Relaxed structures from a DFT study of Mo((CH3)3CN)(N(CH3)2) adsorbed on Si-terminated hexagonal MoSi2(10-11)

They can include metastable forms and reference structures, such as a clean host or a free molecule. Learned potentials proposed many of the starting structures, and made any amorphous part.

A slab (C6H15Mo19N2Si42), relaxed in rev-vdW-DF2 with the first 27 atoms held:
84
Lattice="10.3614 0 0 -1.1248 10.3002 0 0 0 25" pbc="T T F"
Si 4.466 0.665 6
Si 9.451 2.389 6.018
Si 7.545 4.098 6
Si 2.169 5.822 6.018
Si 0.262 7.532 6
Si 5.248 9.255 6.018
Si 1.502 1.751 6.596
Si 4.58 5.184 6.596
Si 7.659 8.617 6.596
Si 7.383 1.099 7.139
Mo 5.476 2.832 7.148
Si 0.1 4.532 7.139
Mo 8.555 6.265 7.148
Si 3.179 7.965 7.139
Mo 1.273 9.699 7.148
Mo 9.818 0.487 7.717
Mo 2.536 3.92 7.717
Mo 5.614 7.354 7.717
Si 3.408 1.566 8.296
Mo 8.417 3.292 8.287
Si 6.487 4.999 8.296
Mo 1.134 6.726 8.287
Si -0.796 8.433 8.296
Mo 4.213 10.159 8.287
Si 0.491 2.657 8.839
Si 3.57 6.09 8.839
Si 6.649 9.524 8.839
Si 1.39 0.371 9.38
Si 6.386 2.069 9.408
Si 4.477 3.78 9.412
Si 9.429 5.536 9.409
Si 7.538 7.235 9.383
Si 2.166 8.993 9.4
Si 8.791 1.454 10.036
Si 1.439 4.901 10.006
Si 4.574 8.313 10.05
Mo 2.387 2.575 10.512
Si 7.375 4.198 10.549
Mo 8.511 9.415 10.487
Si 4.303 0.823 10.578
Si 0.059 7.699 10.556
Mo 5.38 5.876 10.666
Mo 6.736 0.139 11.149
Mo 9.805 3.605 11.136
Mo 2.455 7.119 11.072
Mo 8.381 6.456 11.602
Mo 1.061 9.932 11.62
Mo 5.366 2.962 11.691
Si 3.23 4.78 11.716
Si 0.24 1.244 11.86
Si 6.482 8.087 11.885
Si 7.782 2.284 12.197
Si 0.436 5.835 12.202
Si 3.442 9.283 12.217
Si 4.372 7.053 12.735
Si 9.399 8.573 12.821
Si 2.862 1.674 12.872
Si 1.357 3.501 12.891
Si 6.786 5.037 12.884
Si 7.648 10.263 12.871
N 4.356 2.365 13.627
Mo 4.6 4.468 13.657
H 6.317 0.525 14.492
H 2.227 6.271 14.514
N 4.339 6.533 14.491
H 6.886 2.183 14.805
H 6.359 7.118 14.821
C 4.733 1.906 15.029
H 2.761 10.194 14.953
C 6.171 1.41 15.128
C 3.026 6.645 15.168
C 5.394 7.126 15.343
H 2.807 7.699 15.416
C 3.79 0.813 15.549
H 2.735 1.13 15.515
H 5.135 8.171 15.596
H 5.312 3.947 15.673
H 3.518 3.544 15.847
C 4.553 3.155 15.916
H 3.04 6.064 16.106
H 6.405 1.139 16.171
H 5.489 6.548 16.279
H 4.043 0.58 16.596
H 4.744 2.941 16.979

A slab (C6H15Mo19N2Si42), relaxed in rev-vdW-DF2 with the first 27 atoms held:
84
Lattice="10.3614 0 0 -1.1248 10.3002 0 0 0 25" pbc="T T F"
Si 4.466 0.665 6
Si 9.451 2.389 6.018
Si 7.545 4.098 6
Si 2.169 5.822 6.018
Si 0.262 7.532 6
Si 5.248 9.255 6.018
Si 1.502 1.751 6.596
Si 4.58 5.184 6.596
Si 7.659 8.617 6.596
Si 7.383 1.099 7.139
Mo 5.476 2.832 7.148
Si 0.1 4.532 7.139
Mo 8.555 6.265 7.148
Si 3.179 7.965 7.139
Mo 1.273 9.699 7.148
Mo 9.818 0.487 7.717
Mo 2.536 3.92 7.717
Mo 5.614 7.354 7.717
Si 3.408 1.566 8.296
Mo 8.417 3.292 8.287
Si 6.487 4.999 8.296
Mo 1.134 6.726 8.287
Si -0.796 8.433 8.296
Mo 4.213 10.159 8.287
Si 0.491 2.657 8.839
Si 3.57 6.09 8.839
Si 6.649 9.524 8.839
Si 4.466 3.817 9.349
Si 1.368 0.382 9.371
Si 6.353 2.101 9.445
Si 9.439 5.532 9.407
Si 7.541 7.221 9.374
Si 2.148 8.967 9.414
Si 1.485 4.893 10.044
Si 4.564 8.351 10.075
Si 8.715 1.527 10.181
Mo 2.393 2.543 10.484
Si 0.069 7.697 10.547
Mo 8.458 9.415 10.495
Si 4.239 0.777 10.556
Si 7.416 4.107 10.63
Mo 5.414 5.974 10.557
Mo 9.89 3.673 11.136
Mo 2.492 7.052 11.139
Mo 6.666 0.174 11.178
Mo 5.223 3.086 11.616
Mo 8.383 6.428 11.588
Mo 0.999 9.922 11.59
Si 3.355 4.714 11.787
Si 6.531 8.088 11.848
Si 0.199 1.266 11.895
Si 0.432 5.899 12.221
Si 3.329 9.236 12.321
Si 6.569 4.949 12.711
Si 1.564 3.486 12.83
Si 4.472 7.067 12.793
Si 9.408 8.543 12.777
Si 3.047 1.609 12.851
Si 7.63 10.248 12.874
Si 5.646 1.377 13.259
Mo 5.352 9.285 13.684
N 4.797 7.481 14.461
H 7.986 1.841 14.848
N 6.06 0.949 14.984
H 4.096 4.893 14.986
H 2.291 6.67 15.075
H 4.086 0.344 15.481
C 7.181 1.706 15.583
H 5.72 5.232 15.65
C 4.352 6.924 15.745
C 4.644 5.418 15.787
C 4.913 0.922 15.915
H 6.84 2.702 15.922
C 2.839 7.16 15.895
H 2.609 8.236 15.858
H 4.555 1.945 16.134
H 7.583 1.152 16.446
H 4.332 4.993 16.754
H 6.205 7.451 16.755
H 4.952 8.718 16.826
H 5.22 0.45 16.862
H 2.474 6.753 16.851
C 5.125 7.631 16.866
H 4.805 7.27 17.854

A slab (C6H15Mo19N2Si42), relaxed in rev-vdW-DF2 with the first 27 atoms held:
84
Lattice="10.3614 0 0 -1.1248 10.3002 0 0 0 25" pbc="T T F"
Si 4.466 0.665 6
Si 9.451 2.389 6.018
Si 7.545 4.098 6
Si 2.169 5.822 6.018
Si 0.262 7.532 6
Si 5.248 9.255 6.018
Si 1.502 1.751 6.596
Si 4.58 5.184 6.596
Si 7.659 8.617 6.596
Si 7.383 1.099 7.139
Mo 5.476 2.832 7.148
Si 0.1 4.532 7.139
Mo 8.555 6.265 7.148
Si 3.179 7.965 7.139
Mo 1.273 9.699 7.148
Mo 9.818 0.487 7.717
Mo 2.536 3.92 7.717
Mo 5.614 7.354 7.717
Si 3.408 1.566 8.296
Mo 8.417 3.292 8.287
Si 6.487 4.999 8.296
Mo 1.134 6.726 8.287
Si -0.796 8.433 8.296
Mo 4.213 10.159 8.287
Si 0.491 2.657 8.839
Si 3.57 6.09 8.839
Si 6.649 9.524 8.839
Si 1.39 0.377 9.377
Si 6.36 2.119 9.438
Si 4.464 3.799 9.398
Si 9.44 5.542 9.415
Si 7.542 7.237 9.356
Si 2.16 8.963 9.428
Si 8.766 1.471 10.085
Si 1.486 4.917 10.066
Si 4.54 8.364 10.136
Mo 8.51 9.394 10.448
Mo 2.4 2.563 10.495
Mo 5.424 5.99 10.475
Si 4.233 0.782 10.61
Si 7.333 4.258 10.593
Si 0.065 7.694 10.586
Mo 9.786 3.631 11.13
Mo 6.68 0.237 11.178
Mo 2.507 7.073 11.201
Mo 8.349 6.468 11.586
Mo 1.008 9.903 11.622
Mo 5.27 3.114 11.766
Si 3.356 4.738 11.789
Si 6.515 8.154 11.819
Si 0.134 1.186 11.951
Si 0.388 5.856 12.23
Si 7.787 2.597 12.384
Si 3.402 9.331 12.531
Si 1.342 3.445 12.773
Si 6.318 5.275 12.817
Si 4.588 6.973 12.786
Si 2.806 1.599 12.886
Si 9.316 8.588 12.86
Si 7.582 10.281 12.978
Mo 6.117 1.034 13.414
N 4.348 2.126 13.656
N 7.787 0.203 14.618
H 5.814 8.554 14.7
H 4.413 4.746 14.815
H 2.734 4.155 14.861
H 8.843 2.02 14.977
C 4.246 2.59 15.117
H 6.39 3.06 15.182
C 3.738 4.02 15.287
C 6.365 9.248 15.346
C 8.602 1.081 15.495
H 2.274 1.712 15.507
H 3.635 0.574 15.72
H 7.304 8.759 15.666
H 9.542 0.569 15.766
C 5.633 2.501 15.76
H 5.95 1.449 15.892
C 3.312 1.618 15.862
H 5.756 9.472 16.239
H 8.052 1.311 16.421
H 3.682 4.249 16.364
H 5.607 2.937 16.771
H 3.318 1.845 16.94

A slab (C6H15Mo19N2Si42), relaxed in rev-vdW-DF2 with the first 27 atoms held:
84
Lattice="10.3614 0 0 -1.1248 10.3002 0 0 0 25" pbc="T T F"
Si 4.466 0.665 6
Si 9.451 2.389 6.018
Si 7.545 4.098 6
Si 2.169 5.822 6.018
Si 0.262 7.532 6
Si 5.248 9.255 6.018
Si 1.502 1.751 6.596
Si 4.58 5.184 6.596
Si 7.659 8.617 6.596
Si 7.383 1.099 7.139
Mo 5.476 2.832 7.148
Si 0.1 4.532 7.139
Mo 8.555 6.265 7.148
Si 3.179 7.965 7.139
Mo 1.273 9.699 7.148
Mo 9.818 0.487 7.717
Mo 2.536 3.92 7.717
Mo 5.614 7.354 7.717
Si 3.408 1.566 8.296
Mo 8.417 3.292 8.287
Si 6.487 4.999 8.296
Mo 1.134 6.726 8.287
Si -0.796 8.433 8.296
Mo 4.213 10.159 8.287
Si 0.491 2.657 8.839
Si 3.57 6.09 8.839
Si 6.649 9.524 8.839
Si 1.397 0.363 9.364
Si 6.363 2.108 9.427
Si 4.467 3.803 9.374
Si 9.435 5.535 9.412
Si 7.54 7.235 9.389
Si 2.177 8.963 9.418
Si 8.754 1.474 10.077
Si 1.483 4.901 10.07
Si 4.578 8.338 10.069
Mo 2.329 2.543 10.514
Mo 5.434 5.98 10.468
Si 0.115 7.652 10.512
Mo 8.496 9.409 10.547
Si 4.289 0.835 10.567
Si 7.354 4.242 10.591
Mo 9.781 3.631 11.097
Mo 6.698 0.18 11.172
Mo 2.53 7.036 11.19
Mo 5.26 3.064 11.613
Mo 8.354 6.472 11.627
Mo 1.092 9.88 11.59
Si 0.344 1.248 11.793
Si 3.36 4.667 11.831
Si 6.446 8.105 11.83
Si 0.426 5.767 12.245
Si 3.485 9.273 12.216
Si 7.62 2.453 12.364
Si 8.703 0.176 12.719
Si -0.697 8.389 12.686
Si 3.278 1.709 12.801
Si 6.301 5.155 12.792
Si 4.561 6.822 12.829
Si 1.308 3.432 12.912
Mo 9.53 2.438 13.927
N 8.866 0.392 14.55
H 6.775 0.781 14.659
H -0.586 10.163 14.877
H 8.387 6.171 15.036
N 9.038 3.553 15.203
C 7.569 0.323 15.266
C 8.801 10.075 15.376
H 6.179 9.569 15.462
H 6.547 4.49 15.594
H 8.588 9.006 15.555
H -0.349 5.986 15.744
C 8.936 5.863 15.938
H 7.653 0.865 16.22
H 9.966 0.296 16.347
C 8.615 4.4 16.286
C 7.102 4.218 16.503
H 6.867 3.173 16.752
H 8.648 6.519 16.776
H 6.76 4.862 17.328
H 0.112 4.073 17.381
C 9.392 3.969 17.545
H 9.174 2.919 17.791
H 9.101 4.596 18.401

A slab (C6H15Mo19N2Si42), relaxed in rev-vdW-DF2 with the first 27 atoms held:
84
Lattice="10.3614 0 0 -1.1248 10.3002 0 0 0 25" pbc="T T F"
Si 4.466 0.665 6
Si 9.451 2.389 6.018
Si 7.545 4.098 6
Si 2.169 5.822 6.018
Si 0.262 7.532 6
Si 5.248 9.255 6.018
Si 1.502 1.751 6.596
Si 4.58 5.184 6.596
Si 7.659 8.617 6.596
Si 7.383 1.099 7.139
Mo 5.476 2.832 7.148
Si 0.1 4.532 7.139
Mo 8.555 6.265 7.148
Si 3.179 7.965 7.139
Mo 1.273 9.699 7.148
Mo 9.818 0.487 7.717
Mo 2.536 3.92 7.717
Mo 5.614 7.354 7.717
Si 3.408 1.566 8.296
Mo 8.417 3.292 8.287
Si 6.487 4.999 8.296
Mo 1.134 6.726 8.287
Si -0.796 8.433 8.296
Mo 4.213 10.159 8.287
Si 0.491 2.657 8.839
Si 3.57 6.09 8.839
Si 6.649 9.524 8.839
Si 1.397 0.383 9.402
Si 6.381 2.089 9.437
Si 4.506 3.765 9.37
Si 9.417 5.529 9.417
Si 7.558 7.237 9.357
Si 2.17 8.99 9.411
Si 1.434 4.894 10.031
Si 8.779 1.466 10.055
Si 4.569 8.311 10.066
Mo 5.454 5.945 10.444
Si 0.053 7.704 10.546
Mo 8.508 9.416 10.486
Si 4.308 0.81 10.613
Mo 2.411 2.583 10.562
Si 7.361 4.246 10.635
Mo 2.458 7.101 11.08
Mo 6.739 0.114 11.173
Mo 9.814 3.597 11.163
Si 3.429 4.819 11.458
Mo 8.322 6.487 11.617
Mo 5.338 3.016 11.736
Mo 1.061 9.911 11.65
Si 0.235 1.222 11.846
Si 6.513 8.127 11.758
Si 7.716 2.345 12.231
Si 0.342 5.888 12.173
Si 3.48 9.15 12.222
Si 9.368 8.565 12.827
Si 2.971 1.525 12.938
Si 6.154 5.394 12.877
Si 7.667 10.292 12.878
Si 1.191 3.529 12.976
Si 4.1 6.637 13.118
Mo 3.413 4.053 13.646
N 4.437 2.222 13.669
H 6.25 0.209 14.377
H 1.347 6.604 14.374
H 6.976 2.62 14.803
N 3.348 6.01 14.768
H 3.492 9.985 14.87
C 4.953 1.836 15.044
C 5.437 0.387 15.093
C 2.049 6.55 15.216
H 5.821 3.813 15.418
C 6.104 2.752 15.462
H 5.318 5.861 15.565
H 2.183 7.57 15.62
H 2.955 1.315 15.785
C 4.301 6.108 15.896
C 3.789 1.989 16.042
H 1.618 5.909 16.002
H 5.811 0.165 16.105
H 3.389 3.022 16.059
H 4.308 7.139 16.292
H 6.407 2.516 16.493
H 4.003 5.425 16.71
H 4.131 1.75 17.061
